Relaxed structures from a DFT study of H2 adsorbed on Ru(0001) precovered with 1.3 (Cp) per nm²

They can include metastable forms and reference structures, such as a clean host or a free molecule. Learned potentials proposed many of the starting structures, and made any amorphous part.

A slab (C10H12Ru100), relaxed in rev-vdW-DF2 with the first 50 atoms held:
122
Lattice="13.5531 0 0 -6.7765 11.7373 0 0 0 22.5" pbc="T T F"
Ru 0 1.565 6
Ru 2.711 1.565 6
Ru 5.421 1.565 6
Ru 8.132 1.565 6
Ru 10.842 1.565 6
Ru -1.355 3.912 6
Ru 1.355 3.912 6
Ru 4.066 3.912 6
Ru 6.777 3.912 6
Ru 9.487 3.912 6
Ru -2.711 6.26 6
Ru 0 6.26 6
Ru 2.711 6.26 6
Ru 5.421 6.26 6
Ru 8.132 6.26 6
Ru -4.066 8.607 6
Ru -1.355 8.607 6
Ru 1.355 8.607 6
Ru 4.066 8.607 6
Ru 6.776 8.607 6
Ru -5.421 10.955 6
Ru -2.711 10.955 6
Ru 0 10.955 6
Ru 2.711 10.955 6
Ru 5.421 10.955 6
Ru 1.355 0.782 8.138
Ru 4.066 0.782 8.138
Ru 6.777 0.782 8.138
Ru 9.487 0.782 8.138
Ru 12.198 0.782 8.138
Ru 0 3.13 8.138
Ru 2.711 3.13 8.138
Ru 5.421 3.13 8.138
Ru 8.132 3.13 8.138
Ru 10.843 3.13 8.138
Ru -1.355 5.477 8.138
Ru 1.355 5.477 8.138
Ru 4.066 5.477 8.138
Ru 6.777 5.477 8.138
Ru 9.487 5.477 8.138
Ru -2.711 7.825 8.138
Ru 0 7.825 8.138
Ru 2.711 7.825 8.138
Ru 5.421 7.825 8.138
Ru 8.132 7.825 8.138
Ru -4.066 10.172 8.138
Ru -1.355 10.172 8.138
Ru 1.355 10.172 8.138
Ru 4.066 10.172 8.138
Ru 6.777 10.172 8.138
Ru -5.426 10.947 10.238
Ru 0.005 1.572 10.271
Ru 2.717 1.569 10.265
Ru 5.423 1.562 10.28
Ru 8.135 1.558 10.271
Ru 10.834 1.567 10.26
Ru -1.344 3.919 10.271
Ru 1.362 3.918 10.288
Ru 4.065 3.912 10.275
Ru 6.776 3.917 10.291
Ru 9.498 3.913 10.278
Ru -2.708 6.263 10.267
Ru 0.005 6.263 10.278
Ru 2.71 6.263 10.273
Ru 5.428 6.265 10.265
Ru 8.135 6.25 10.271
Ru -4.06 8.61 10.278
Ru -1.356 8.606 10.285
Ru 1.359 8.607 10.278
Ru 4.066 8.6 10.291
Ru 6.768 8.608 10.261
Ru -2.711 10.955 10.269
Ru 0.006 10.956 10.27
Ru 2.708 10.95 10.265
Ru 5.419 10.957 10.279
Ru 6.792 0.781 12.328
Ru 12.196 0.771 12.332
Ru 5.446 3.147 12.332
Ru 8.098 3.143 12.321
Ru 0.028 3.179 12.331
Ru 2.712 3.164 12.332
Ru -1.347 5.512 12.34
Ru 1.357 5.481 12.345
Ru 4.072 5.477 12.338
Ru 6.761 5.454 12.334
Ru 9.498 5.471 12.327
Ru -2.675 7.798 12.333
Ru 0.007 7.824 12.341
Ru 2.716 7.823 12.344
Ru 5.407 7.831 12.338
Ru 4.059 10.131 12.327
Ru 6.745 10.144 12.324
Ru -1.315 10.165 12.33
Ru 1.337 10.158 12.338
Ru 1.374 0.789 12.355
Ru 4.098 0.797 12.426
Ru 9.479 0.773 12.428
Ru 10.84 3.144 12.378
Ru 8.145 7.791 12.414
Ru -4.048 10.175 12.362
H 8.54 7.52 14.07
H 7.718 7.99 14.071
C 11.836 2.299 14.443
C -5.03 11.111 14.439
C 10.42 0.428 14.525
C 1.843 0.825 14.474
C 11.833 0.839 14.459
C 3.282 1.146 14.527
C 10.479 2.784 14.515
C -3.702 10.531 14.485
C -2.751 11.658 14.531
C 9.598 1.601 14.555
H -0.853 2.903 14.742
H -5.926 10.562 14.747
H 3.661 2.087 14.927
H 3.33 11.192 14.904
H -1.743 11.56 14.935
H 12.606 0.272 14.982
H 1.106 1.442 14.992
H 8.592 1.629 14.973
H 10.209 3.734 14.978
H -3.495 9.578 14.973

A slab (C10H12Ru100), relaxed in rev-vdW-DF2 with the first 50 atoms held:
122
Lattice="13.5531 0 0 -6.7765 11.7373 0 0 0 22.5" pbc="T T F"
Ru 0 1.565 6
Ru 2.711 1.565 6
Ru 5.421 1.565 6
Ru 8.132 1.565 6
Ru 10.842 1.565 6
Ru -1.355 3.912 6
Ru 1.355 3.912 6
Ru 4.066 3.912 6
Ru 6.777 3.912 6
Ru 9.487 3.912 6
Ru -2.711 6.26 6
Ru 0 6.26 6
Ru 2.711 6.26 6
Ru 5.421 6.26 6
Ru 8.132 6.26 6
Ru -4.066 8.607 6
Ru -1.355 8.607 6
Ru 1.355 8.607 6
Ru 4.066 8.607 6
Ru 6.776 8.607 6
Ru -5.421 10.955 6
Ru -2.711 10.955 6
Ru 0 10.955 6
Ru 2.711 10.955 6
Ru 5.421 10.955 6
Ru 1.355 0.782 8.138
Ru 4.066 0.782 8.138
Ru 6.777 0.782 8.138
Ru 9.487 0.782 8.138
Ru 12.198 0.782 8.138
Ru 0 3.13 8.138
Ru 2.711 3.13 8.138
Ru 5.421 3.13 8.138
Ru 8.132 3.13 8.138
Ru 10.843 3.13 8.138
Ru -1.355 5.477 8.138
Ru 1.355 5.477 8.138
Ru 4.066 5.477 8.138
Ru 6.777 5.477 8.138
Ru 9.487 5.477 8.138
Ru -2.711 7.825 8.138
Ru 0 7.825 8.138
Ru 2.711 7.825 8.138
Ru 5.421 7.825 8.138
Ru 8.132 7.825 8.138
Ru -4.066 10.172 8.138
Ru -1.355 10.172 8.138
Ru 1.355 10.172 8.138
Ru 4.066 10.172 8.138
Ru 6.777 10.172 8.138
Ru -0.002 1.569 10.284
Ru 2.714 1.572 10.269
Ru 5.423 1.566 10.266
Ru 8.134 1.563 10.284
Ru 10.839 1.562 10.255
Ru -1.352 3.917 10.252
Ru 1.36 3.914 10.283
Ru 4.064 3.905 10.272
Ru 6.771 3.914 10.287
Ru 9.485 3.915 10.273
Ru -2.712 6.26 10.281
Ru 0.009 6.259 10.278
Ru 2.712 6.262 10.276
Ru 5.429 6.264 10.262
Ru 8.131 6.251 10.271
Ru -4.06 8.602 10.271
Ru -1.355 8.6 10.274
Ru 1.357 8.606 10.265
Ru 4.067 8.599 10.282
Ru 6.769 8.61 10.258
Ru -5.418 10.947 10.273
Ru -0.004 10.949 10.272
Ru 2.712 10.95 10.279
Ru -2.706 10.957 10.264
Ru 5.421 10.954 10.287
Ru 1.356 0.792 12.31
Ru 6.811 0.808 12.324
Ru 9.462 0.76 12.332
Ru 5.427 3.147 12.338
Ru 8.112 3.133 12.333
Ru 10.842 3.129 12.347
Ru 2.743 3.161 12.33
Ru 6.766 5.45 12.331
Ru -1.35 5.511 12.334
Ru 1.385 5.497 12.335
Ru 4.075 5.474 12.338
Ru 9.486 5.471 12.329
Ru -2.677 7.772 12.337
Ru 0.034 7.799 12.335
Ru 2.71 7.827 12.342
Ru 5.401 7.827 12.336
Ru 4.063 10.139 12.336
Ru 6.757 10.148 12.323
Ru 1.382 10.163 12.332
Ru 4.074 0.797 12.434
Ru 12.206 0.756 12.413
Ru 0.025 3.137 12.405
Ru 8.133 7.799 12.415
Ru -4.067 10.185 12.35
Ru -1.328 10.173 12.367
H 8.47 7.497 14.08
H 7.714 8.059 14.069
C -2.674 9.735 14.444
C 3.375 0.227 14.539
C 4.809 0.232 14.546
C 12.861 1.151 14.519
C 11.444 1.4 14.497
C -0.005 2.465 14.516
C 11.208 2.85 14.468
C -1.023 3.482 14.483
C -3.866 10.564 14.483
C -1.495 10.575 14.499
H -2.668 8.679 14.733
H -0.863 4.506 14.828
H 10.701 0.691 14.864
H 5.412 1.046 14.949
H 13.3 0.256 14.963
H 2.773 1.032 14.961
H 0.969 2.625 14.98
H 10.361 3.297 14.995
H -4.779 10.237 14.984
H -0.569 10.254 14.978

A slab (C10H12Ru100), relaxed in rev-vdW-DF2 with the first 50 atoms held:
122
Lattice="13.5531 0 0 -6.7765 11.7373 0 0 0 22.5" pbc="T T F"
Ru 0 1.565 6
Ru 2.711 1.565 6
Ru 5.421 1.565 6
Ru 8.132 1.565 6
Ru 10.842 1.565 6
Ru -1.355 3.912 6
Ru 1.355 3.912 6
Ru 4.066 3.912 6
Ru 6.777 3.912 6
Ru 9.487 3.912 6
Ru -2.711 6.26 6
Ru 0 6.26 6
Ru 2.711 6.26 6
Ru 5.421 6.26 6
Ru 8.132 6.26 6
Ru -4.066 8.607 6
Ru -1.355 8.607 6
Ru 1.355 8.607 6
Ru 4.066 8.607 6
Ru 6.776 8.607 6
Ru -5.421 10.955 6
Ru -2.711 10.955 6
Ru 0 10.955 6
Ru 2.711 10.955 6
Ru 5.421 10.955 6
Ru 1.355 0.782 8.138
Ru 4.066 0.782 8.138
Ru 6.777 0.782 8.138
Ru 9.487 0.782 8.138
Ru 12.198 0.782 8.138
Ru 0 3.13 8.138
Ru 2.711 3.13 8.138
Ru 5.421 3.13 8.138
Ru 8.132 3.13 8.138
Ru 10.843 3.13 8.138
Ru -1.355 5.477 8.138
Ru 1.355 5.477 8.138
Ru 4.066 5.477 8.138
Ru 6.777 5.477 8.138
Ru 9.487 5.477 8.138
Ru -2.711 7.825 8.138
Ru 0 7.825 8.138
Ru 2.711 7.825 8.138
Ru 5.421 7.825 8.138
Ru 8.132 7.825 8.138
Ru -4.066 10.172 8.138
Ru -1.355 10.172 8.138
Ru 1.355 10.172 8.138
Ru 4.066 10.172 8.138
Ru 6.777 10.172 8.138
Ru 0.002 1.561 10.27
Ru 2.708 1.559 10.269
Ru 5.419 1.565 10.267
Ru 8.131 1.566 10.259
Ru 10.844 1.567 10.258
Ru -1.35 3.913 10.277
Ru 1.353 3.916 10.261
Ru 4.057 3.912 10.277
Ru 6.772 3.915 10.286
Ru 9.485 3.914 10.288
Ru -2.723 6.266 10.277
Ru 0.001 6.266 10.27
Ru 2.704 6.261 10.271
Ru 5.427 6.265 10.274
Ru 8.13 6.255 10.256
Ru -4.066 8.609 10.265
Ru -1.355 8.609 10.287
Ru 1.354 8.607 10.27
Ru 4.063 8.602 10.283
Ru 6.774 8.609 10.269
Ru -5.423 10.946 10.278
Ru -2.711 10.955 10.288
Ru 0.002 10.958 10.275
Ru 2.712 10.954 10.253
Ru 5.421 10.955 10.286
Ru 1.356 0.725 12.342
Ru 4.059 0.77 12.324
Ru 12.197 0.764 12.325
Ru 5.42 3.15 12.322
Ru 8.13 3.161 12.336
Ru 10.832 3.151 12.322
Ru -1.401 5.514 12.326
Ru 4.105 5.508 12.325
Ru 6.768 5.452 12.336
Ru 9.495 5.453 12.336
Ru -2.682 7.827 12.336
Ru -0.013 7.819 12.329
Ru 2.721 7.815 12.329
Ru 5.386 7.83 12.335
Ru -4.05 10.192 12.337
Ru -1.382 10.161 12.332
Ru 4.096 10.154 12.334
Ru 6.755 10.198 12.337
Ru 6.751 0.795 12.429
Ru 9.498 0.79 12.356
Ru -0.023 3.129 12.356
Ru 2.727 3.133 12.366
Ru 1.353 5.489 12.43
Ru 8.128 7.837 12.422
Ru 1.353 10.153 12.408
H 8.067 7.345 14.075
H 8.2 8.269 14.091
C 1.363 2.661 14.45
C 6.803 0.032 14.541
C 9.088 0.648 14.474
C 7.706 1.148 14.508
C 0.16 3.47 14.489
C 2.527 3.522 14.499
C 0.597 4.874 14.545
C 0.835 10.533 14.53
C 2.219 10.925 14.485
C 2.028 4.908 14.552
H 1.384 1.603 14.735
H 3.042 10.287 14.814
H 7.452 2.145 14.874
H -0.038 5.674 14.926
H 5.802 0.074 14.972
H 9.892 1.166 15.002
H -0.76 3.127 14.965
H 3.46 3.22 14.978
H 2.618 5.733 14.954
H 0.489 9.602 14.98

A slab (C10H12Ru100), relaxed in rev-vdW-DF2 with the first 50 atoms held:
122
Lattice="13.5531 0 0 -6.7765 11.7373 0 0 0 22.5" pbc="T T F"
Ru 0 1.565 6
Ru 2.711 1.565 6
Ru 5.421 1.565 6
Ru 8.132 1.565 6
Ru 10.842 1.565 6
Ru -1.355 3.912 6
Ru 1.355 3.912 6
Ru 4.066 3.912 6
Ru 6.777 3.912 6
Ru 9.487 3.912 6
Ru -2.711 6.26 6
Ru 0 6.26 6
Ru 2.711 6.26 6
Ru 5.421 6.26 6
Ru 8.132 6.26 6
Ru -4.066 8.607 6
Ru -1.355 8.607 6
Ru 1.355 8.607 6
Ru 4.066 8.607 6
Ru 6.776 8.607 6
Ru -5.421 10.955 6
Ru -2.711 10.955 6
Ru 0 10.955 6
Ru 2.711 10.955 6
Ru 5.421 10.955 6
Ru 1.355 0.782 8.138
Ru 4.066 0.782 8.138
Ru 6.777 0.782 8.138
Ru 9.487 0.782 8.138
Ru 12.198 0.782 8.138
Ru 0 3.13 8.138
Ru 2.711 3.13 8.138
Ru 5.421 3.13 8.138
Ru 8.132 3.13 8.138
Ru 10.843 3.13 8.138
Ru -1.355 5.477 8.138
Ru 1.355 5.477 8.138
Ru 4.066 5.477 8.138
Ru 6.777 5.477 8.138
Ru 9.487 5.477 8.138
Ru -2.711 7.825 8.138
Ru 0 7.825 8.138
Ru 2.711 7.825 8.138
Ru 5.421 7.825 8.138
Ru 8.132 7.825 8.138
Ru -4.066 10.172 8.138
Ru -1.355 10.172 8.138
Ru 1.355 10.172 8.138
Ru 4.066 10.172 8.138
Ru 6.777 10.172 8.138
Ru -0.002 6.256 10.25
Ru -5.429 10.947 10.241
Ru -0.001 1.568 10.274
Ru 2.714 1.567 10.267
Ru 5.427 1.567 10.277
Ru 8.139 1.568 10.275
Ru 10.84 1.565 10.276
Ru -1.353 3.911 10.278
Ru 1.36 3.91 10.274
Ru 4.068 3.911 10.277
Ru 6.782 3.914 10.282
Ru 9.49 3.911 10.276
Ru 8.134 6.247 10.266
Ru -2.715 6.263 10.273
Ru 2.709 6.261 10.264
Ru 5.43 6.266 10.267
Ru -4.061 8.609 10.28
Ru -1.356 8.608 10.286
Ru 1.358 8.605 10.271
Ru 4.068 8.602 10.287
Ru 6.768 8.607 10.263
Ru -2.709 10.959 10.273
Ru 0.004 10.957 10.278
Ru 2.712 10.954 10.275
Ru 5.42 10.957 10.278
Ru 6.815 0.793 12.331
Ru 9.496 0.779 12.344
Ru 12.177 0.791 12.333
Ru -0.022 3.127 12.323
Ru 2.731 3.141 12.324
Ru 8.141 3.127 12.343
Ru 10.853 3.13 12.34
Ru 5.45 3.15 12.332
Ru 9.51 5.448 12.333
Ru -1.386 5.46 12.339
Ru 4.105 5.462 12.327
Ru 6.761 5.456 12.334
Ru -2.698 7.805 12.324
Ru 5.439 7.836 12.331
Ru -1.332 10.186 12.321
Ru 1.359 10.206 12.33
Ru 4.094 10.196 12.332
Ru 6.733 10.168 12.327
Ru 1.356 0.786 12.361
Ru 4.101 0.801 12.429
Ru 1.362 5.468 12.367
Ru 0 7.829 12.388
Ru 2.74 7.839 12.422
Ru 8.148 7.784 12.413
Ru -4.047 10.18 12.358
H 8.574 7.578 14.07
H 7.696 7.927 14.071
C -5.027 11.13 14.44
C 1.846 0.843 14.48
C 3.284 1.168 14.523
C 1.61 5.873 14.485
C 0.327 6.561 14.466
C 2.645 6.921 14.523
C 0.543 7.991 14.505
C 2.005 8.203 14.534
C -3.697 10.55 14.479
C -2.744 11.679 14.524
H -0.605 6.085 14.781
H -5.924 10.589 14.755
H 3.666 2.103 14.935
H 3.652 6.742 14.904
H 2.462 9.105 14.943
H -1.741 11.589 14.942
H 1.095 1.452 14.988
H 1.738 4.919 15.001
H -0.154 8.675 14.991
H -3.493 9.601 14.979

A slab (C10H12Ru100), relaxed in rev-vdW-DF2 with the first 50 atoms held:
122
Lattice="13.5531 0 0 -6.7765 11.7373 0 0 0 22.5" pbc="T T F"
Ru 0 1.565 6
Ru 2.711 1.565 6
Ru 5.421 1.565 6
Ru 8.132 1.565 6
Ru 10.842 1.565 6
Ru -1.355 3.912 6
Ru 1.355 3.912 6
Ru 4.066 3.912 6
Ru 6.777 3.912 6
Ru 9.487 3.912 6
Ru -2.711 6.26 6
Ru 0 6.26 6
Ru 2.711 6.26 6
Ru 5.421 6.26 6
Ru 8.132 6.26 6
Ru -4.066 8.607 6
Ru -1.355 8.607 6
Ru 1.355 8.607 6
Ru 4.066 8.607 6
Ru 6.776 8.607 6
Ru -5.421 10.955 6
Ru -2.711 10.955 6
Ru 0 10.955 6
Ru 2.711 10.955 6
Ru 5.421 10.955 6
Ru 1.355 0.782 8.138
Ru 4.066 0.782 8.138
Ru 6.777 0.782 8.138
Ru 9.487 0.782 8.138
Ru 12.198 0.782 8.138
Ru 0 3.13 8.138
Ru 2.711 3.13 8.138
Ru 5.421 3.13 8.138
Ru 8.132 3.13 8.138
Ru 10.843 3.13 8.138
Ru -1.355 5.477 8.138
Ru 1.355 5.477 8.138
Ru 4.066 5.477 8.138
Ru 6.777 5.477 8.138
Ru 9.487 5.477 8.138
Ru -2.711 7.825 8.138
Ru 0 7.825 8.138
Ru 2.711 7.825 8.138
Ru 5.421 7.825 8.138
Ru 8.132 7.825 8.138
Ru -4.066 10.172 8.138
Ru -1.355 10.172 8.138
Ru 1.355 10.172 8.138
Ru 4.066 10.172 8.138
Ru 6.777 10.172 8.138
Ru 2.707 10.951 10.244
Ru 0 1.564 10.281
Ru 2.711 1.559 10.271
Ru 5.413 1.568 10.261
Ru 8.134 1.572 10.269
Ru 10.848 1.567 10.264
Ru -1.354 3.915 10.275
Ru 1.355 3.917 10.285
Ru 4.071 3.912 10.271
Ru 6.783 3.921 10.271
Ru 9.492 3.918 10.287
Ru -2.71 6.266 10.273
Ru -0.001 6.261 10.272
Ru 2.709 6.261 10.281
Ru 5.427 6.262 10.272
Ru 8.132 6.264 10.278
Ru -4.062 8.607 10.277
Ru -1.359 8.604 10.284
Ru 1.355 8.602 10.275
Ru 4.067 8.607 10.275
Ru 6.776 8.609 10.277
Ru -5.419 10.957 10.271
Ru -2.713 10.951 10.265
Ru -0.005 10.955 10.277
Ru 5.419 10.953 10.27
Ru 1.369 0.781 12.328
Ru 6.773 0.772 12.334
Ru 9.504 0.792 12.349
Ru 0.024 3.149 12.334
Ru 2.675 3.147 12.321
Ru 8.158 3.181 12.331
Ru 10.842 3.164 12.332
Ru -1.353 5.477 12.34
Ru 1.353 5.482 12.343
Ru 4.062 5.496 12.331
Ru 6.786 5.514 12.341
Ru 9.486 5.482 12.344
Ru -2.711 7.826 12.347
Ru 0.011 7.828 12.341
Ru 2.706 7.797 12.335
Ru 5.429 7.796 12.334
Ru 8.137 7.826 12.34
Ru -1.362 10.127 12.328
Ru 1.336 10.133 12.329
Ru -4.086 10.161 12.337
Ru 6.811 10.161 12.328
Ru 4.056 0.775 12.429
Ru 12.226 0.792 12.426
Ru 5.412 3.147 12.38
Ru 4.068 10.158 12.384
C 6.412 2.297 14.447
C 5.001 0.423 14.525
C 6.413 0.838 14.46
C 9.954 0.758 14.467
C 11.378 1.133 14.522
C 5.054 2.779 14.519
C 4.484 10.514 14.506
C 3.137 11.036 14.454
C 5.394 11.677 14.537
C 4.176 1.593 14.558
H 7.276 2.903 14.744
H 2.264 10.456 14.768
H 11.719 2.092 14.914
H -2.086 11.185 14.9
H 6.402 11.623 14.95
H 7.188 0.268 14.976
H 9.2 1.347 14.993
H 3.172 1.618 14.979
H 4.782 3.727 14.982
H 4.731 9.562 14.977
H 0.791 2.382 15.544
H 0.74 2.163 16.265

A slab (C10H12Ru100), relaxed in rev-vdW-DF2 with the first 50 atoms held:
122
Lattice="13.5531 0 0 -6.7765 11.7373 0 0 0 25" pbc="T T F"
Ru 0 1.565 6
Ru 2.711 1.565 6
Ru 5.421 1.565 6
Ru 8.132 1.565 6
Ru 10.842 1.565 6
Ru -1.355 3.912 6
Ru 1.355 3.912 6
Ru 4.066 3.912 6
Ru 6.777 3.912 6
Ru 9.487 3.912 6
Ru -2.711 6.26 6
Ru 0 6.26 6
Ru 2.711 6.26 6
Ru 5.421 6.26 6
Ru 8.132 6.26 6
Ru -4.066 8.607 6
Ru -1.355 8.607 6
Ru 1.355 8.607 6
Ru 4.066 8.607 6
Ru 6.776 8.607 6
Ru -5.421 10.955 6
Ru -2.711 10.955 6
Ru 0 10.955 6
Ru 2.711 10.955 6
Ru 5.421 10.955 6
Ru 1.355 0.782 8.138
Ru 4.066 0.782 8.138
Ru 6.777 0.782 8.138
Ru 9.487 0.782 8.138
Ru 12.198 0.782 8.138
Ru 0 3.13 8.138
Ru 2.711 3.13 8.138
Ru 5.421 3.13 8.138
Ru 8.132 3.13 8.138
Ru 10.843 3.13 8.138
Ru -1.355 5.477 8.138
Ru 1.355 5.477 8.138
Ru 4.066 5.477 8.138
Ru 6.777 5.477 8.138
Ru 9.487 5.477 8.138
Ru -2.711 7.825 8.138
Ru 0 7.825 8.138
Ru 2.711 7.825 8.138
Ru 5.421 7.825 8.138
Ru 8.132 7.825 8.138
Ru -4.066 10.172 8.138
Ru -1.355 10.172 8.138
Ru 1.355 10.172 8.138
Ru 4.066 10.172 8.138
Ru 6.777 10.172 8.138
Ru 2.706 10.95 10.246
Ru 0 1.564 10.279
Ru 2.712 1.559 10.27
Ru 5.413 1.567 10.262
Ru 8.135 1.572 10.273
Ru 10.847 1.565 10.267
Ru -1.355 3.915 10.275
Ru 1.355 3.917 10.286
Ru 4.071 3.913 10.271
Ru 6.783 3.921 10.271
Ru 9.492 3.917 10.288
Ru -2.71 6.267 10.273
Ru -0.001 6.261 10.272
Ru 2.709 6.262 10.282
Ru 5.426 6.261 10.272
Ru 8.132 6.265 10.279
Ru -4.062 8.606 10.277
Ru -1.359 8.603 10.284
Ru 1.354 8.602 10.273
Ru 4.067 8.606 10.274
Ru 6.776 8.609 10.277
Ru -5.418 10.958 10.269
Ru -2.714 10.952 10.265
Ru -0.005 10.956 10.275
Ru 5.419 10.954 10.266
Ru 1.369 0.783 12.328
Ru 6.77 0.773 12.336
Ru 0.024 3.149 12.334
Ru 2.675 3.147 12.321
Ru 8.156 3.182 12.331
Ru 10.842 3.165 12.331
Ru -1.354 5.478 12.339
Ru 1.353 5.483 12.343
Ru 4.062 5.498 12.331
Ru 6.786 5.516 12.34
Ru 9.485 5.483 12.344
Ru -2.71 7.826 12.347
Ru 0.01 7.828 12.341
Ru 2.704 7.801 12.335
Ru 5.429 7.797 12.333
Ru 8.136 7.827 12.341
Ru -1.362 10.128 12.325
Ru 1.334 10.133 12.324
Ru -4.086 10.163 12.336
Ru 6.812 10.162 12.327
Ru 4.057 0.776 12.431
Ru 9.503 0.791 12.363
Ru 12.226 0.795 12.427
Ru 5.414 3.149 12.38
Ru 4.069 10.159 12.376
C 6.403 2.316 14.449
C 3.098 11.123 14.449
C 4.986 0.446 14.529
C 9.987 0.837 14.481
C 6.399 0.855 14.462
C 11.429 1.146 14.53
C 5.046 2.801 14.52
C 4.423 10.534 14.495
C 5.383 11.652 14.535
C 4.166 1.618 14.558
H 7.267 2.919 14.749
H 2.202 10.578 14.764
H 11.818 2.086 14.923
H -2.105 11.209 14.906
H 6.394 11.548 14.929
H 7.172 0.288 14.985
H 9.259 1.463 15.002
H 3.157 1.647 14.969
H 4.775 3.75 14.982
H 4.62 9.579 14.985
H 4.732 5.809 16.84
H 4.188 5.435 17.198

A slab (C10H12Ru100), relaxed in rev-vdW-DF2 with the first 50 atoms held:
122
Lattice="13.5531 0 0 -6.7765 11.7373 0 0 0 25" pbc="T T F"
Ru 0 1.565 6
Ru 2.711 1.565 6
Ru 5.421 1.565 6
Ru 8.132 1.565 6
Ru 10.842 1.565 6
Ru -1.355 3.912 6
Ru 1.355 3.912 6
Ru 4.066 3.912 6
Ru 6.777 3.912 6
Ru 9.487 3.912 6
Ru -2.711 6.26 6
Ru 0 6.26 6
Ru 2.711 6.26 6
Ru 5.421 6.26 6
Ru 8.132 6.26 6
Ru -4.066 8.607 6
Ru -1.355 8.607 6
Ru 1.355 8.607 6
Ru 4.066 8.607 6
Ru 6.776 8.607 6
Ru -5.421 10.955 6
Ru -2.711 10.955 6
Ru 0 10.955 6
Ru 2.711 10.955 6
Ru 5.421 10.955 6
Ru 1.355 0.782 8.138
Ru 4.066 0.782 8.138
Ru 6.777 0.782 8.138
Ru 9.487 0.782 8.138
Ru 12.198 0.782 8.138
Ru 0 3.13 8.138
Ru 2.711 3.13 8.138
Ru 5.421 3.13 8.138
Ru 8.132 3.13 8.138
Ru 10.843 3.13 8.138
Ru -1.355 5.477 8.138
Ru 1.355 5.477 8.138
Ru 4.066 5.477 8.138
Ru 6.777 5.477 8.138
Ru 9.487 5.477 8.138
Ru -2.711 7.825 8.138
Ru 0 7.825 8.138
Ru 2.711 7.825 8.138
Ru 5.421 7.825 8.138
Ru 8.132 7.825 8.138
Ru -4.066 10.172 8.138
Ru -1.355 10.172 8.138
Ru 1.355 10.172 8.138
Ru 4.066 10.172 8.138
Ru 6.777 10.172 8.138
Ru 2.706 10.951 10.245
Ru 0 1.564 10.279
Ru 2.712 1.559 10.27
Ru 5.414 1.567 10.262
Ru 8.135 1.572 10.274
Ru 10.847 1.565 10.267
Ru -1.355 3.915 10.275
Ru 1.355 3.917 10.286
Ru 4.071 3.913 10.271
Ru 6.784 3.922 10.272
Ru 9.492 3.917 10.288
Ru -2.71 6.267 10.273
Ru -0.001 6.261 10.272
Ru 2.71 6.262 10.282
Ru 5.426 6.261 10.272
Ru 8.132 6.265 10.279
Ru -4.062 8.607 10.277
Ru -1.359 8.603 10.283
Ru 1.355 8.602 10.273
Ru 4.067 8.606 10.274
Ru 6.776 8.61 10.276
Ru -5.418 10.958 10.269
Ru -2.714 10.953 10.265
Ru -0.005 10.955 10.275
Ru 5.419 10.954 10.266
Ru 1.369 0.783 12.328
Ru 6.77 0.772 12.337
Ru 0.024 3.149 12.333
Ru 2.675 3.147 12.32
Ru 8.156 3.183 12.331
Ru 10.842 3.166 12.33
Ru -1.354 5.478 12.339
Ru 1.353 5.483 12.343
Ru 4.062 5.498 12.331
Ru 6.786 5.516 12.34
Ru 9.485 5.483 12.344
Ru -2.71 7.827 12.346
Ru 0.01 7.829 12.34
Ru 2.705 7.801 12.335
Ru 5.429 7.797 12.334
Ru 8.135 7.827 12.341
Ru -1.361 10.128 12.325
Ru 1.334 10.134 12.324
Ru -4.086 10.163 12.337
Ru 6.812 10.161 12.327
Ru 4.057 0.777 12.43
Ru 9.503 0.791 12.363
Ru 12.226 0.795 12.425
Ru 5.414 3.149 12.38
Ru 4.069 10.159 12.375
C 6.405 2.319 14.447
C 3.095 11.123 14.446
C 4.987 0.45 14.531
C 9.987 0.837 14.48
C 6.4 0.859 14.461
C 11.43 1.141 14.534
C 5.048 2.805 14.519
C 4.42 10.53 14.493
C 5.381 11.647 14.538
C 4.168 1.623 14.559
H 7.269 2.922 14.747
H 2.198 10.579 14.76
H 11.821 2.08 14.926
H -2.106 11.215 14.91
H 6.393 11.54 14.929
H 7.173 0.291 14.985
H 9.26 1.465 15.002
H 3.159 1.654 14.97
H 4.778 3.756 14.98
H 4.614 9.573 14.981
H -3.072 9.304 16.543
H -3.694 9.634 16.803
